Relaxed surfaces of Hf3GeN (Cmcm)

Miller indices refer to the conventional cell with roughly a = 3.4 Å, b = 11.1 Å, c = 8.7 Å. A slab's termination, or an adsorbate's site, needn't be the most stable one. Unless it was free, the lattice is the bulk crystal's, which may come from another functional.

A (130) slab (10 Ge, 30 Hf and 10 N atoms), relaxed in r2SCAN:
50
Lattice="7.5479 0 0 0 8.5076 0 0 0 26.2349" pbc="T T F"
Ge 1.995 6.381 7.327
Hf 4.612 6.381 7.821
Hf 7.248 4.777 7.932
Hf 7.248 7.984 7.932
Ge 0.694 2.127 8.123
N 5.082 4.256 8.125
N 5.082 8.505 8.125
Hf 2.925 0.466 8.426
Hf 2.925 3.788 8.426
Hf 5.551 2.127 8.614
Hf 2.398 6.381 10.147
Ge 7.228 6.381 10.057
Hf 5.055 4.696 10.405
Hf 5.055 8.065 10.405
N 2.822 0.018 10.604
N 2.822 4.236 10.604
Hf 0.62 0.486 10.776
Hf 0.62 3.768 10.776
Hf 3.342 2.127 11.042
Ge 6.041 2.127 11.229
Ge 4.902 6.381 12.542
Hf 0.061 6.381 12.714
Hf 2.71 4.706 12.841
Hf 2.71 8.055 12.841
N 0.509 0 13.117
N 0.509 4.254 13.117
Hf 5.856 0.453 13.394
Hf 5.856 3.801 13.394
Hf 0.957 2.127 13.521
Ge 3.664 2.127 13.693
Ge 2.525 6.381 15.006
Hf 5.224 6.381 15.193
Hf 0.398 4.74 15.459
Hf 0.398 8.022 15.459
N 5.744 4.271 15.631
N 5.744 8.49 15.631
Hf 3.511 0.442 15.829
Hf 3.511 3.812 15.829
Hf 6.168 2.127 16.088
Ge 1.338 2.127 16.178
Hf 3.015 6.381 17.621
Hf 5.641 4.719 17.809
Hf 5.641 8.042 17.809
N 3.484 0.003 18.11
N 3.484 4.251 18.11
Ge 0.324 6.381 18.111
Hf 1.318 0.523 18.303
Hf 1.318 3.73 18.303
Hf 3.954 2.127 18.414
Ge 6.571 2.127 18.908

A (131) slab (20 Ge, 60 Hf and 20 N atoms), relaxed in r2SCAN:
100
Lattice="9.1752 0 0 -3.8603 14.5939 0 0 0 27.0381" pbc="T T F"
N 0.091 0.455 7.807
Hf -0.227 2.385 8.043
Hf -2.11 9.594 8.078
Ge 0.876 4.885 8.274
Ge -1.101 12.105 8.326
Ge 3.314 11.879 8.532
Hf 1.948 0.076 8.564
Ge 5.278 4.621 8.561
Hf 0.026 7.432 8.624
Hf 1.1 13.716 8.649
N 3.883 1.116 8.697
Hf 3.057 6.431 8.666
N 1.98 8.39 8.718
Hf 2.842 3.083 8.92
Hf 0.927 10.351 8.901
Hf 5.812 2.061 9.044
Hf 3.912 9.349 9.019
Hf 4.198 14.425 9.381
Hf 6.133 7.158 9.54
N 7.866 2.14 9.88
N 5.938 9.433 9.912
Hf 5.756 11.638 10.247
Hf 7.669 4.366 10.268
Hf 3.68 1.094 11.035
Hf 0.67 2.124 10.995
Hf -1.243 9.405 10.953
N 2.631 3.132 11.118
Ge -0.616 6.781 11.109
Hf 1.767 8.395 11.051
N 0.718 10.438 11.113
Ge -2.555 14.088 11.069
Ge 2.047 14.058 11.121
Hf 1.594 5.156 11.178
Ge 3.98 6.745 11.152
Hf -0.326 12.449 11.173
Hf 4.639 4.106 11.291
Hf 2.719 11.417 11.268
Hf 6.841 1.951 11.95
Hf 4.905 9.251 11.952
N 6.606 4.18 12.304
N 4.679 11.485 12.281
Hf 6.358 6.421 12.706
Hf 4.432 13.719 12.69
Hf -0.593 4.243 13.324
Hf -2.522 11.54 13.301
Hf 2.432 3.213 13.395
Hf 0.501 10.509 13.378
Ge 4.637 1.541 13.529
Ge 0.034 1.595 13.509
N 1.372 5.214 13.528
Ge 2.707 8.831 13.547
Ge -1.896 8.899 13.491
N -0.561 12.516 13.51
Hf -1.621 14.517 13.643
Hf 3.333 6.19 13.737
Hf 0.311 7.221 13.66
Hf 1.404 13.487 13.714
Hf 5.555 4.011 14.349
Hf 3.628 11.309 14.332
N 3.38 13.55 14.734
N 5.308 6.245 14.757
Hf 7.006 1.185 15.088
Hf 5.081 8.479 15.086
Hf 5.348 13.624 15.747
Hf 7.267 6.313 15.77
N 2.041 0.004 15.92
Ge 7.94 3.672 15.917
Hf 1.138 5.281 15.866
N 0.094 7.292 15.926
Ge 1.427 10.949 15.929
Ge 6.007 10.985 15.886
Hf -0.783 12.574 15.861
Hf 4.002 1.012 16.044
Hf 0.992 2.042 16.003
Ge 3.366 3.642 15.969
Hf -0.956 9.335 15.988
Hf 2.054 8.325 16.085
Hf 4.23 6.092 16.791
Hf 2.318 13.364 16.77
N 4.049 8.297 17.126
N 5.98 0.996 17.158
Hf 3.854 10.572 17.498
Hf 5.789 3.305 17.657
Hf 8.035 1.075 17.994
Hf 6.075 8.381 18.019
Hf 1.83 0.053 18.118
Hf -0.116 7.379 18.137
N 0.789 2.02 18.341
N -1.169 9.34 18.32
Hf -0.288 4.014 18.389
Hf 0.785 10.298 18.414
Hf -2.246 11.299 18.372
Hf 2.723 3.06 18.474
Ge 6.673 5.85 18.507
Ge 4.708 13.109 18.477
Ge 1.912 5.625 18.712
Ge -0.065 12.845 18.764
Hf 4.898 0.751 18.995
Hf 2.921 8.135 18.96
N 4.58 2.681 19.232
